Relaxed structures from a DFT study of the ligand transfer F* + Hacac → acac* + HF, which hands acac to a top Hf atom (originally bonded to 5 F and 3 O) on fluorinated monoclinic HfO2(-111), with 18.3 F per nm²

They can include metastable forms and reference structures, such as a clean host or a free molecule. Learned potentials proposed many of the starting structures, and made any amorphous part.

A slab (C5F48H8Hf36O50), relaxed in r2SCAN+rVV10 with the first 48 atoms held:
147
Lattice="11.8704 0 0 -4.9449 11.0328 0 0 0 27.5" pbc="T T F"
F 9.338 1.95 6.002
F 3.736 5.632 6
F -1.868 9.308 6
F 6.496 1.331 6.55
F 0.893 5.012 6.549
F 7.156 8.689 6.55
F 2.478 2.904 6.79
F 8.741 6.584 6.793
F 3.136 10.257 6.793
F -0.059 2.375 6.91
F 6.208 6.051 6.912
F 0.603 9.726 6.913
F 7.902 3.656 7.112
F 2.297 7.333 7.113
F -3.308 11.009 7.113
F 10.588 0.273 7.436
F 4.982 3.952 7.436
F -0.624 7.63 7.437
O 4.238 0.622 7.831
Hf 9.644 2.478 7.787
O -1.368 4.301 7.831
Hf 4.039 6.155 7.787
O 4.898 7.978 7.832
Hf -1.566 9.832 7.786
Hf 6.326 0.195 8.047
Hf 0.721 3.875 8.045
Hf 6.986 7.552 8.046
Hf 3.796 2.488 8.232
Hf -1.809 6.166 8.234
Hf 4.457 9.844 8.233
F 8.348 0.873 8.5
F 2.743 4.551 8.499
F -2.862 8.229 8.502
Hf 0.484 0.349 8.714
Hf 6.749 4.027 8.713
Hf 1.143 7.705 8.713
F 1.806 2.053 8.871
O 5.873 2.157 8.941
F 8.072 5.729 8.873
O 0.267 5.835 8.941
F 2.467 9.407 8.875
O 6.533 9.512 8.942
O -0.677 2.062 9.205
O 5.588 5.74 9.205
O -0.017 9.419 9.206
O 8.494 3.226 9.455
O 2.889 6.904 9.455
O -2.716 10.583 9.456
O 3.815 2.903 10.171
O -1.789 6.605 10.164
O 4.47 10.262 10.195
O 6.623 0.201 10.524
O 0.997 3.887 10.477
O 7.259 7.573 10.501
O 0.209 0.256 10.822
O 6.48 3.917 10.816
O 0.875 7.613 10.819
Hf 5.5 1.975 11.116
Hf -0.117 5.657 11.1
Hf 6.153 9.346 11.139
O -1.413 4.098 11.219
O 4.209 0.427 11.27
Hf -0.292 2.326 11.29
Hf 5.976 5.993 11.273
O 4.871 7.774 11.289
Hf 0.385 9.68 11.317
Hf 8.538 3.465 11.49
O 4.019 5.364 11.498
Hf 2.923 7.146 11.494
O -1.563 9.051 11.546
Hf -2.675 10.833 11.51
O 9.635 1.678 11.552
Hf 2.765 3.803 11.707
Hf -2.841 7.488 11.711
Hf 8.385 0.089 11.781
O 1.759 1.863 11.969
O 8.021 5.524 11.959
O 2.438 9.179 12.029
O 1.623 5.577 12.337
O 7.252 1.89 12.382
O -3.946 9.281 12.353
O -1.194 6.5 12.644
O 4.465 2.892 12.655
O 5.091 10.186 12.723
O -0.228 2.713 13.325
O 5.973 6.164 13.33
O 0.467 10.015 13.353
O 2.597 0.078 13.617
O 8.868 3.717 13.589
O 3.253 7.284 13.588
O -3.265 7.288 13.815
O 2.385 3.65 13.852
F 0.133 0.133 13.95
Hf 1.47 1.811 14.047
Hf 7.741 5.439 14.042
F 0.737 7.415 13.994
O 3.047 10.927 13.965
Hf 2.129 9.062 14.123
F 6.43 3.698 14.205
F 6.252 8.537 14.343
F 5.475 1.352 14.434
F -0.119 5.024 14.462
Hf 7.652 1.907 14.584
Hf 1.972 5.651 14.601
Hf -1.256 6.999 14.639
O 9.695 1.527 14.748
Hf 4.389 3.32 14.674
O -1.525 8.921 14.708
Hf -3.59 9.301 14.674
Hf 5.155 10.641 14.771
O 3.981 5.229 14.991
Hf 4.897 6.993 14.992
Hf -1.405 3.374 15.051
Hf -0.721 10.738 15.061
F 3.99 8.989 15.212
F 3.166 1.821 15.38
F -2.42 5.444 15.366
F 0.324 2.164 15.669
F 6.66 5.943 15.677
F 0.997 9.562 15.708
F 2.426 7.244 15.816
F 8.4 3.306 15.91
F 6.774 10.109 15.99
F -2.721 10.663 15.964
F 7.189 1.074 16.225
F 1.694 4.643 16.2
F -3.477 8.056 16.159
F -0.268 6.84 16.277
F 5.253 3.149 16.369
F 5.011 7.401 16.846
O 4.635 10.884 16.813
F 4.551 0.176 16.869
F -1.124 3.755 16.889
H 11.375 0.418 17.488
H 3.037 9.032 17.677
H 1.987 10.452 17.735
C 4.052 10.872 17.952
O -0.229 1.094 18.137
C 2.877 9.991 18.17
C 9.462 0.669 18.988
C 10.676 1.326 18.995
H 2.703 9.832 19.232
H -0.791 3.314 19.468
H 8.822 0.795 19.849
C -0.834 2.354 19.994
H 0.163 2.164 20.394
H 10.305 2.416 20.794

A slab (C5F48H8Hf36O50), relaxed in r2SCAN+rVV10 with the first 48 atoms held:
147
Lattice="11.8704 0 0 -4.9449 11.0328 0 0 0 27.5" pbc="T T F"
F 9.338 1.95 6.002
F 3.736 5.632 6
F -1.868 9.308 6
F 6.496 1.331 6.55
F 0.893 5.012 6.549
F 7.156 8.689 6.55
F 2.478 2.904 6.79
F 8.741 6.584 6.793
F 3.136 10.257 6.793
F -0.059 2.375 6.91
F 6.208 6.051 6.912
F 0.603 9.726 6.913
F 7.902 3.656 7.112
F 2.297 7.333 7.113
F -3.308 11.009 7.113
F 10.588 0.273 7.436
F 4.982 3.952 7.436
F -0.624 7.63 7.437
O 4.238 0.622 7.831
Hf 9.644 2.478 7.787
O -1.368 4.301 7.831
Hf 4.039 6.155 7.787
O 4.898 7.978 7.832
Hf -1.566 9.832 7.786
Hf 6.326 0.195 8.047
Hf 0.721 3.875 8.045
Hf 6.986 7.552 8.046
Hf 3.796 2.488 8.232
Hf -1.809 6.166 8.234
Hf 4.457 9.844 8.233
F 8.348 0.873 8.5
F 2.743 4.551 8.499
F -2.862 8.229 8.502
Hf 0.484 0.349 8.714
Hf 6.749 4.027 8.713
Hf 1.143 7.705 8.713
F 1.806 2.053 8.871
O 5.873 2.157 8.941
F 8.072 5.729 8.873
O 0.267 5.835 8.941
F 2.467 9.407 8.875
O 6.533 9.512 8.942
O -0.677 2.062 9.205
O 5.588 5.74 9.205
O -0.017 9.419 9.206
O 8.494 3.226 9.455
O 2.889 6.904 9.455
O -2.716 10.583 9.456
O 3.812 2.897 10.177
O -1.785 6.601 10.165
O 4.466 10.251 10.197
O 6.626 0.202 10.526
O 0.993 3.895 10.489
O 7.259 7.577 10.508
O 0.211 0.258 10.82
O 6.474 3.905 10.816
O 0.873 7.611 10.823
Hf 5.5 1.974 11.124
Hf -0.129 5.664 11.126
Hf 6.152 9.347 11.139
O -1.421 4.097 11.227
O 4.21 0.429 11.272
Hf -0.296 2.329 11.285
Hf 5.971 5.988 11.267
O 4.874 7.77 11.309
Hf 0.393 9.68 11.319
O 9.629 1.674 11.534
Hf 8.535 3.453 11.489
O 4.006 5.362 11.477
Hf 2.92 7.145 11.496
O -1.559 9.057 11.527
Hf -2.669 10.841 11.501
Hf 2.764 3.804 11.711
Hf -2.826 7.487 11.705
Hf 8.389 0.078 11.791
O 8.014 5.513 11.934
O 1.753 1.87 11.967
O 2.446 9.169 12.038
O 7.248 1.873 12.406
O 1.621 5.583 12.354
O -3.932 9.298 12.355
O 4.468 2.892 12.674
O -1.217 6.493 12.673
O 5.117 10.212 12.713
O -0.231 2.722 13.325
O 5.922 6.059 13.322
O 0.503 10.054 13.34
O 2.574 0.095 13.61
O 8.832 3.699 13.592
O 3.254 7.291 13.602
O 8.552 7.269 13.765
O 2.378 3.655 13.863
F 0.146 0.114 14.028
Hf 1.461 1.824 14.043
Hf 7.717 5.42 14.004
F 0.704 7.412 14.022
O 3.065 10.893 13.979
Hf 2.121 9.049 14.148
F 6.226 8.453 14.203
F 6.432 3.673 14.303
F 5.476 1.353 14.483
F -0.145 5.042 14.505
O -1.514 8.944 14.514
O 9.691 1.522 14.645
Hf 7.652 1.871 14.594
Hf 1.951 5.663 14.605
Hf -3.582 9.259 14.593
Hf 4.374 3.325 14.699
Hf -1.325 7.02 14.717
Hf 5.175 10.646 14.779
Hf -1.42 3.366 15.047
O 3.962 5.233 15.012
Hf 4.895 6.99 14.987
Hf -0.737 10.732 15.034
F 4.014 9.008 15.279
F 3.141 1.808 15.383
F 9.406 5.392 15.355
F 0.309 2.141 15.675
F 6.695 6.025 15.658
F 0.93 9.538 15.691
F 2.389 7.271 15.814
F 8.428 3.208 15.946
F 6.764 9.817 15.947
F -2.74 10.574 15.945
F -3.111 7.91 16.044
F 7.248 0.943 16.239
F 1.679 4.664 16.213
F -0.319 6.9 16.337
F 5.184 3.132 16.42
O 9.756 0.081 16.803
F 4.5 0.155 16.852
F -1.113 3.739 16.881
F 4.946 7.313 16.866
H 2.798 10.597 17.312
H 0.416 0.282 17.744
O 2.577 9.751 17.757
C 5.274 10.906 17.988
H -0.562 1.668 18.191
C 11.455 0.6 18.377
C 3.454 9.372 18.645
H 2.963 7.347 18.697
C 4.661 10.016 18.872
H -0.16 0.436 19.421
C 3.023 8.18 19.404
H 2.02 8.33 19.805
H 5.206 9.746 19.764
H 3.724 7.927 20.195

A slab (C5F48H8Hf36O50), relaxed in r2SCAN+rVV10 with the first 48 atoms held:
147
Lattice="11.8704 0 0 -4.9449 11.0328 0 0 0 27.5" pbc="T T F"
F 9.338 1.95 6.002
F 3.736 5.632 6
F -1.868 9.308 6
F 6.496 1.331 6.55
F 0.893 5.012 6.549
F 7.156 8.689 6.55
F 2.478 2.904 6.79
F 8.741 6.584 6.793
F 3.136 10.257 6.793
F -0.059 2.375 6.91
F 6.208 6.051 6.912
F 0.603 9.726 6.913
F 7.902 3.656 7.112
F 2.297 7.333 7.113
F -3.308 11.009 7.113
F 10.588 0.273 7.436
F 4.982 3.952 7.436
F -0.624 7.63 7.437
O 4.238 0.622 7.831
Hf 9.644 2.478 7.787
O -1.368 4.301 7.831
Hf 4.039 6.155 7.787
O 4.898 7.978 7.832
Hf -1.566 9.832 7.786
Hf 6.326 0.195 8.047
Hf 0.721 3.875 8.045
Hf 6.986 7.552 8.046
Hf 3.796 2.488 8.232
Hf -1.809 6.166 8.234
Hf 4.457 9.844 8.233
F 8.348 0.873 8.5
F 2.743 4.551 8.499
F -2.862 8.229 8.502
Hf 0.484 0.349 8.714
Hf 6.749 4.027 8.713
Hf 1.143 7.705 8.713
F 1.806 2.053 8.871
O 5.873 2.157 8.941
F 8.072 5.729 8.873
O 0.267 5.835 8.941
F 2.467 9.407 8.875
O 6.533 9.512 8.942
O -0.677 2.062 9.205
O 5.588 5.74 9.205
O -0.017 9.419 9.206
O 8.494 3.226 9.455
O 2.889 6.904 9.455
O -2.716 10.583 9.456
O 3.812 2.895 10.176
O -1.785 6.603 10.163
O 4.465 10.251 10.199
O 6.627 0.199 10.53
O 0.992 3.893 10.483
O 7.258 7.577 10.51
O 0.211 0.26 10.819
O 6.474 3.905 10.814
O 0.875 7.614 10.823
Hf 5.502 1.975 11.128
Hf -0.131 5.663 11.122
Hf 6.149 9.35 11.144
O -1.421 4.095 11.223
O 4.21 0.431 11.276
Hf -0.295 2.33 11.283
Hf 5.973 5.988 11.264
O 4.875 7.769 11.316
Hf 0.394 9.682 11.322
O 9.633 1.672 11.543
Hf 8.534 3.449 11.487
O 4.007 5.362 11.474
Hf 2.919 7.143 11.494
O -1.558 9.061 11.525
Hf -2.67 10.844 11.498
Hf 2.766 3.803 11.709
Hf -2.825 7.491 11.703
Hf 8.391 0.077 11.801
O 8.02 5.509 11.93
O 1.75 1.873 11.972
O 2.449 9.166 12.048
O 1.618 5.578 12.345
O 7.249 1.875 12.406
O -3.929 9.304 12.352
O 4.469 2.903 12.671
O -1.222 6.49 12.668
O 5.116 10.207 12.719
O -0.233 2.734 13.329
O 5.934 6.056 13.318
O 0.511 10.067 13.343
O 2.571 0.104 13.612
O 8.845 3.693 13.593
O 3.242 7.266 13.602
O 8.554 7.274 13.762
O 2.379 3.66 13.866
F 0.143 0.125 14.019
Hf 1.458 1.83 14.048
Hf 7.732 5.417 13.998
F 0.696 7.423 13.994
O 3.068 10.898 13.993
Hf 2.127 9.046 14.148
F 6.26 8.465 14.225
F 6.441 3.673 14.324
F 5.458 1.364 14.465
F -0.139 5.069 14.507
O -1.509 8.957 14.483
Hf 7.661 1.868 14.613
Hf 1.957 5.674 14.587
Hf -3.574 9.274 14.592
O 9.713 1.513 14.718
Hf 4.374 3.331 14.701
Hf -1.325 7.035 14.71
Hf 5.182 10.629 14.803
Hf -1.412 3.378 15.036
O 3.961 5.24 15.015
Hf 4.921 6.981 14.974
Hf -0.737 10.744 15.021
F 4.032 8.964 15.208
F 9.411 5.406 15.345
F 3.141 1.81 15.386
F 0.315 2.157 15.688
F 6.718 6.025 15.654
F 0.903 9.519 15.693
F 2.325 7.318 15.8
F -2.707 10.57 15.95
F 8.455 3.224 15.956
F -3.082 7.918 16.036
F 6.802 9.865 15.962
F 7.173 1.018 16.241
F 1.682 4.704 16.213
F -0.329 6.97 16.346
F 5.152 3.141 16.436
F 4.952 7.295 16.845
O 4.694 10.916 16.789
F 4.511 0.136 16.862
F -1.079 3.83 16.855
H 1.857 8.829 17.523
O 2.66 9.365 17.615
C 9.659 0.253 18.004
H -0.12 0.566 18.062
H 10.8 2.042 18.091
C 10.847 1.018 18.474
C 2.587 10.193 18.631
C 8.588 0.007 18.881
H 0.541 10.54 18.851
C 1.364 10.149 19.463
H 10.903 1.054 19.559
H 1.116 9.121 19.739
H 8.583 0.543 19.818
H 1.458 10.759 20.357

A slab (C5F47H7Hf36O50), relaxed in r2SCAN+rVV10 with the first 48 atoms held:
145
Lattice="11.8704 0 0 -4.9449 11.0328 0 0 0 27.5" pbc="T T F"
F 9.338 1.95 6.002
F 3.736 5.632 6
F -1.868 9.308 6
F 6.496 1.331 6.55
F 0.893 5.012 6.549
F 7.156 8.689 6.55
F 2.478 2.904 6.79
F 8.741 6.584 6.793
F 3.136 10.257 6.793
F -0.059 2.375 6.91
F 6.208 6.051 6.912
F 0.603 9.726 6.913
F 7.902 3.656 7.112
F 2.297 7.333 7.113
F -3.308 11.009 7.113
F 10.588 0.273 7.436
F 4.982 3.952 7.436
F -0.624 7.63 7.437
O 4.238 0.622 7.831
Hf 9.644 2.478 7.787
O -1.368 4.301 7.831
Hf 4.039 6.155 7.787
O 4.898 7.978 7.832
Hf -1.566 9.832 7.786
Hf 6.326 0.195 8.047
Hf 0.721 3.875 8.045
Hf 6.986 7.552 8.046
Hf 3.796 2.488 8.232
Hf -1.809 6.166 8.234
Hf 4.457 9.844 8.233
F 8.348 0.873 8.5
F 2.743 4.551 8.499
F -2.862 8.229 8.502
Hf 0.484 0.349 8.714
Hf 6.749 4.027 8.713
Hf 1.143 7.705 8.713
F 1.806 2.053 8.871
O 5.873 2.157 8.941
F 8.072 5.729 8.873
O 0.267 5.835 8.941
F 2.467 9.407 8.875
O 6.533 9.512 8.942
O -0.677 2.062 9.205
O 5.588 5.74 9.205
O -0.017 9.419 9.206
O 8.494 3.226 9.455
O 2.889 6.904 9.455
O -2.716 10.583 9.456
O 3.811 2.871 10.177
O -1.807 6.585 10.175
O 4.461 10.24 10.202
O 6.629 0.196 10.54
O 0.996 3.876 10.474
O 7.236 7.588 10.504
O 0.206 0.25 10.821
O 6.476 3.908 10.813
O 0.86 7.589 10.807
Hf 5.526 1.957 11.088
Hf -0.137 5.664 11.116
Hf 6.131 9.343 11.156
O 4.233 0.408 11.308
Hf -0.296 2.307 11.277
O -1.391 4.092 11.25
Hf 5.958 5.985 11.288
O 4.852 7.765 11.326
Hf 0.372 9.647 11.301
O 9.624 1.696 11.418
Hf 8.547 3.486 11.519
O 3.988 5.33 11.475
Hf 2.913 7.118 11.484
O -1.597 9.04 11.476
Hf -2.68 10.815 11.503
Hf 2.734 3.775 11.692
Hf -2.866 7.496 11.721
Hf 8.399 0.124 11.789
O 7.982 5.554 11.938
O 1.773 1.842 11.986
O 2.417 9.134 12.003
O 7.262 1.923 12.388
O 1.592 5.548 12.356
O -3.972 9.29 12.37
O 4.481 2.879 12.643
O -1.175 6.567 12.675
O 5.073 10.224 12.754
O 5.89 6.087 13.334
O -0.216 2.573 13.352
O 0.311 9.688 13.362
O 2.665 0.043 13.581
O 9.042 3.978 13.586
O 3.204 7.205 13.604
O 8.577 7.296 13.824
O 2.83 10.838 13.83
O 2.429 3.597 13.852
F 0.098 0.11 14.05
F 6.503 3.656 14.035
Hf 7.705 5.458 14.047
O 9.379 1.579 14.05
Hf 1.512 1.718 14.088
Hf 2.087 8.971 14.081
F 5.456 1.076 14.228
F 0.727 7.275 14.314
F 6.173 8.376 14.254
F -0.192 4.956 14.48
Hf 7.461 1.742 14.629
Hf 4.49 3.249 14.573
Hf 2.005 5.538 14.594
Hf -1.343 6.887 14.698
Hf -3.817 9.234 14.768
Hf 4.952 10.82 14.764
Hf 10.452 3.135 14.973
O -1.714 8.818 14.973
Hf -0.811 10.574 14.998
O 4.025 5.085 15.065
Hf 4.831 6.959 15.072
F 3.941 9.061 15.238
F 3.305 1.796 15.371
F 9.187 5.601 15.539
F 0.672 2.546 15.683
F 6.542 5.794 15.693
F 1.056 9.607 15.706
F -3.043 10.817 15.839
F 8.438 3.058 15.866
F 2.674 7.088 15.881
F 5.837 2.578 15.995
F 6.364 9.963 15.984
F 8.184 0.469 16.075
F 10.578 1.315 16.051
F 1.635 4.797 16.304
F 8.025 8.057 16.264
O -0.523 6.755 16.538
O -1.142 4.039 16.787
F -0.602 11.013 16.845
F 5.089 7.433 16.885
C -0.255 6.636 17.793
C -0.724 4.193 17.977
H 1.24 8.097 18.035
H -0.388 8.719 18.205
H 0.13 2.308 18.355
C -0.368 5.445 18.498
C 0.254 7.871 18.452
H 10.308 2.421 18.787
C -0.616 2.963 18.813
H -0.075 5.472 19.538
H 0.336 7.76 19.53
H -0.331 3.179 19.84

A slab (C5F48H8Hf36O50), relaxed in r2SCAN+rVV10 with the first 48 atoms held:
147
Lattice="11.8704 0 0 -4.9449 11.0328 0 0 0 27.5" pbc="T T F"
F 9.338 1.95 6.002
F 3.736 5.632 6
F -1.868 9.308 6
F 6.496 1.331 6.55
F 0.893 5.012 6.549
F 7.156 8.689 6.55
F 2.478 2.904 6.79
F 8.741 6.584 6.793
F 3.136 10.257 6.793
F -0.059 2.375 6.91
F 6.208 6.051 6.912
F 0.603 9.726 6.913
F 7.902 3.656 7.112
F 2.297 7.333 7.113
F -3.308 11.009 7.113
F 10.588 0.273 7.436
F 4.982 3.952 7.436
F -0.624 7.63 7.437
O 4.238 0.622 7.831
Hf 9.644 2.478 7.787
O -1.368 4.301 7.831
Hf 4.039 6.155 7.787
O 4.898 7.978 7.832
Hf -1.566 9.832 7.786
Hf 6.326 0.195 8.047
Hf 0.721 3.875 8.045
Hf 6.986 7.552 8.046
Hf 3.796 2.488 8.232
Hf -1.809 6.166 8.234
Hf 4.457 9.844 8.233
F 8.348 0.873 8.5
F 2.743 4.551 8.499
F -2.862 8.229 8.502
Hf 0.484 0.349 8.714
Hf 6.749 4.027 8.713
Hf 1.143 7.705 8.713
F 1.806 2.053 8.871
O 5.873 2.157 8.941
F 8.072 5.729 8.873
O 0.267 5.835 8.941
F 2.467 9.407 8.875
O 6.533 9.512 8.942
O -0.677 2.062 9.205
O 5.588 5.74 9.205
O -0.017 9.419 9.206
O 8.494 3.226 9.455
O 2.889 6.904 9.455
O -2.716 10.583 9.456
O 3.815 2.903 10.172
O -1.789 6.606 10.163
O 4.469 10.262 10.196
O 6.623 0.2 10.525
O 0.997 3.887 10.477
O 7.259 7.573 10.5
O 0.209 0.256 10.822
O 6.48 3.917 10.816
O 0.875 7.613 10.819
Hf 5.5 1.976 11.118
Hf -0.117 5.656 11.099
Hf 6.154 9.346 11.138
O -1.413 4.098 11.219
O 4.209 0.427 11.271
Hf -0.292 2.326 11.29
Hf 5.976 5.992 11.272
O 4.872 7.773 11.291
Hf 0.386 9.679 11.319
Hf 8.538 3.464 11.49
O 4.019 5.364 11.498
Hf 2.923 7.147 11.495
O -1.562 9.051 11.547
Hf -2.674 10.834 11.51
O 9.634 1.678 11.553
Hf 2.765 3.803 11.707
Hf -2.841 7.488 11.71
Hf 8.383 0.088 11.782
O 1.76 1.864 11.969
O 8.021 5.524 11.958
O 2.438 9.178 12.033
O 1.623 5.577 12.336
O 7.252 1.89 12.383
O -3.945 9.281 12.351
O -1.197 6.498 12.642
O 4.465 2.894 12.655
O 5.092 10.187 12.723
O -0.229 2.713 13.325
O 5.974 6.159 13.329
O 0.467 10.017 13.354
O 2.597 0.079 13.616
O 8.868 3.717 13.589
O 3.254 7.281 13.588
O -3.264 7.288 13.815
O 2.385 3.652 13.854
F 0.133 0.133 13.952
Hf 1.471 1.812 14.047
Hf 7.743 5.438 14.041
F 0.733 7.418 13.983
O 3.047 10.926 13.969
Hf 2.127 9.059 14.13
F 6.431 3.698 14.21
F 6.255 8.536 14.336
F 5.474 1.355 14.436
F -0.118 5.025 14.461
Hf 7.652 1.908 14.586
Hf 1.97 5.656 14.599
Hf -1.257 7.001 14.635
O 9.695 1.528 14.749
Hf 4.388 3.325 14.675
O -1.527 8.923 14.711
Hf -3.591 9.303 14.674
Hf 5.153 10.643 14.768
O 3.978 5.233 14.995
Hf 4.903 6.993 14.986
Hf -1.404 3.375 15.053
Hf -0.723 10.74 15.06
F 3.995 8.986 15.209
F 3.166 1.823 15.379
F -2.419 5.444 15.365
F 0.326 2.166 15.67
F 6.664 5.946 15.676
F 0.994 9.57 15.711
F 2.403 7.265 15.806
F 8.401 3.308 15.911
F 6.767 10.105 15.988
F -2.728 10.669 15.961
F 7.185 1.079 16.228
F 1.694 4.654 16.201
F -3.482 8.06 16.159
F -0.269 6.842 16.273
F 5.245 3.153 16.372
F 5.001 7.391 16.843
O 4.627 10.885 16.812
F 4.543 0.176 16.87
F -1.123 3.754 16.891
H 11.365 0.414 17.478
H 3.007 9.037 17.646
H 1.979 10.47 17.755
C 4.05 10.86 17.953
O -0.229 1.076 18.137
C 2.868 9.986 18.165
C 9.469 0.638 19.001
C 10.686 1.29 19.011
H 2.706 9.802 19.225
H -0.688 3.249 19.526
H 8.839 0.745 19.872
C -0.806 2.287 20.035
H 0.162 2.033 20.468
H 10.309 2.377 20.81

A slab (C5F48H8Hf36O50), relaxed in r2SCAN+rVV10 with the first 48 atoms held:
147
Lattice="11.8704 0 0 -4.9449 11.0328 0 0 0 27.5" pbc="T T F"
F 9.338 1.95 6.002
F 3.736 5.632 6
F -1.868 9.308 6
F 6.496 1.331 6.55
F 0.893 5.012 6.549
F 7.156 8.689 6.55
F 2.478 2.904 6.79
F 8.741 6.584 6.793
F 3.136 10.257 6.793
F -0.059 2.375 6.91
F 6.208 6.051 6.912
F 0.603 9.726 6.913
F 7.902 3.656 7.112
F 2.297 7.333 7.113
F -3.308 11.009 7.113
F 10.588 0.273 7.436
F 4.982 3.952 7.436
F -0.624 7.63 7.437
O 4.238 0.622 7.831
Hf 9.644 2.478 7.787
O -1.368 4.301 7.831
Hf 4.039 6.155 7.787
O 4.898 7.978 7.832
Hf -1.566 9.832 7.786
Hf 6.326 0.195 8.047
Hf 0.721 3.875 8.045
Hf 6.986 7.552 8.046
Hf 3.796 2.488 8.232
Hf -1.809 6.166 8.234
Hf 4.457 9.844 8.233
F 8.348 0.873 8.5
F 2.743 4.551 8.499
F -2.862 8.229 8.502
Hf 0.484 0.349 8.714
Hf 6.749 4.027 8.713
Hf 1.143 7.705 8.713
F 1.806 2.053 8.871
O 5.873 2.157 8.941
F 8.072 5.729 8.873
O 0.267 5.835 8.941
F 2.467 9.407 8.875
O 6.533 9.512 8.942
O -0.677 2.062 9.205
O 5.588 5.74 9.205
O -0.017 9.419 9.206
O 8.494 3.226 9.455
O 2.889 6.904 9.455
O -2.716 10.583 9.456
O 3.813 2.897 10.177
O -1.785 6.6 10.165
O 4.466 10.251 10.197
O 6.626 0.202 10.526
O 0.993 3.895 10.489
O 7.259 7.577 10.508
O 0.211 0.258 10.82
O 6.474 3.905 10.816
O 0.874 7.612 10.823
Hf 5.5 1.974 11.124
Hf -0.128 5.664 11.126
Hf 6.152 9.347 11.139
O -1.42 4.097 11.227
O 4.21 0.429 11.273
Hf -0.296 2.329 11.285
Hf 5.971 5.988 11.267
O 4.874 7.77 11.308
Hf 0.393 9.68 11.319
O 9.629 1.675 11.535
Hf 8.535 3.453 11.489
O 4.006 5.362 11.477
Hf 2.92 7.145 11.496
O -1.559 9.057 11.527
Hf -2.669 10.841 11.5
Hf 2.764 3.804 11.711
Hf -2.826 7.486 11.704
Hf 8.389 0.078 11.791
O 8.015 5.513 11.934
O 1.754 1.869 11.968
O 2.446 9.169 12.038
O 7.248 1.873 12.406
O 1.621 5.583 12.353
O -3.932 9.298 12.355
O 4.467 2.891 12.674
O -1.216 6.492 12.673
O 5.116 10.211 12.714
O -0.23 2.724 13.325
O 5.924 6.062 13.322
O 0.503 10.055 13.339
O 2.571 0.092 13.612
O 8.833 3.7 13.591
O 3.254 7.291 13.602
O 8.552 7.27 13.764
O 2.379 3.655 13.863
F 0.144 0.116 14.025
Hf 1.461 1.824 14.042
Hf 7.718 5.421 14.004
F 0.705 7.412 14.023
O 3.064 10.894 13.979
Hf 2.122 9.05 14.147
F 6.228 8.455 14.205
F 6.432 3.674 14.299
F 5.478 1.354 14.482
F -0.145 5.042 14.506
O -1.512 8.944 14.514
O 9.691 1.523 14.646
Hf 7.652 1.872 14.593
Hf 1.952 5.663 14.605
Hf -3.581 9.263 14.59
Hf 4.375 3.324 14.698
Hf -1.324 7.02 14.717
Hf 5.175 10.647 14.781
Hf -1.42 3.366 15.047
O 3.963 5.233 15.011
Hf 4.896 6.99 14.986
Hf -0.736 10.732 15.034
F 4.014 9.008 15.278
F 3.142 1.808 15.382
F 9.407 5.393 15.355
F 0.308 2.142 15.676
F 6.696 6.024 15.659
F 0.931 9.538 15.691
F 2.39 7.27 15.815
F 8.426 3.212 15.944
F 6.766 9.823 15.946
F -2.739 10.574 15.947
F -3.11 7.911 16.042
F 7.249 0.946 16.239
F 1.681 4.662 16.212
F -0.319 6.901 16.337
F 5.188 3.131 16.418
O 9.755 0.081 16.804
F 4.502 0.156 16.851
F -1.114 3.738 16.882
F 4.949 7.314 16.865
H 2.794 10.601 17.313
H 0.411 0.294 17.741
O 2.573 9.754 17.756
C 5.271 10.904 17.989
H -0.573 1.668 18.211
C 11.451 0.599 18.382
C 3.449 9.372 18.643
H 2.961 7.346 18.688
C 4.657 10.014 18.871
H -0.158 0.423 19.422
C 3.018 8.177 19.398
H 2.013 8.324 19.796
H 5.201 9.741 19.763
H 3.716 7.922 20.189
